Relaxed point defects in Mo3Ge2Si10W3 (P4mm)

Each is one defect in a periodic cell, named by the atoms that it adds and removes. Nearby atoms may have rearranged, and its site needn't be the most stable one. Unless it was free, the lattice is the bulk crystal's, which may come from another functional.

One interstitial H atom (Ge8HMo12Si40W12), relaxed in r2SCAN with the lattice free:
73
Lattice="0 -6.765 0 6.7688 6.765 0 -16.922 -16.9125 22.8884" pbc="T T T"
Ge 1.71 -1.7 1.167
Ge 1.71 1.683 1.166
Ge 5.094 1.683 1.166
Ge 5.094 5.065 1.167
Ge 0.018 -3.391 2.759
Ge 0.018 -0.009 2.759
Ge 3.402 -0.009 2.759
Ge 3.402 3.374 2.759
Mo -1.675 -5.082 3.929
Mo -1.675 -1.7 3.929
Mo 1.71 -1.7 3.929
Mo 1.71 1.683 3.929
Si -3.367 -8.465 5.819
Si -1.675 -6.774 5.819
Si -3.367 -5.082 5.819
Si 0.018 -5.082 5.819
Si -1.675 -3.391 5.819
Si 1.71 -3.391 5.819
Si 0.018 -1.7 5.819
Si 1.71 -0.009 5.819
W -3.367 -6.774 7.734
W -3.367 -3.391 7.734
W 0.018 -3.391 7.734
W 0.018 -0.009 7.734
Si -5.059 -8.465 8.868
Si -5.059 -5.082 8.867
Si -1.675 -5.082 8.867
Si -1.675 -1.7 8.868
Si -6.751 -10.156 10.344
Si -6.751 -6.774 10.344
Si -3.367 -6.775 10.344
Si -3.367 -3.39 10.344
W -8.445 -11.847 11.487
W -8.445 -8.465 11.488
W -5.058 -8.465 11.488
W -5.057 -5.082 11.487
Si -8.444 -13.539 13.399
Si -6.751 -11.847 13.37
Si -8.444 -10.156 13.399
Si -5.058 -10.156 13.399
Si -6.751 -8.465 13.386
Si -3.367 -8.465 13.392
Si -5.058 -6.774 13.399
Si -3.367 -5.082 13.395
Mo -10.136 -13.543 15.308
Mo -10.136 -10.152 15.308
Mo -6.751 -10.149 15.31
Mo -6.751 -6.781 15.31
H -6.751 -11.847 16.106
Si -11.827 -15.23 16.46
Si -11.7 -11.847 16.495
Si -8.571 -11.847 16.495
Si -8.445 -8.465 16.46
Si -10.136 -13.562 17.951
Si -10.136 -10.133 17.951
Si -6.751 -10.125 17.956
Si -6.751 -6.805 17.956
W -11.827 -15.23 19.079
W -11.826 -11.847 19.07
W -8.446 -11.847 19.07
W -8.444 -8.465 19.079
Si -15.212 -20.302 20.995
Si -13.52 -18.612 20.989
Si -15.212 -16.922 20.995
Si -11.828 -16.922 20.995
Si -13.52 -15.23 20.999
Si -10.136 -15.23 21
Si -11.828 -13.537 20.995
Si -10.136 -11.847 20.991
Mo -16.904 -20.303 22.881
Mo -16.904 -16.922 22.881
Mo -13.52 -16.922 22.881
Mo -13.52 -13.538 22.881
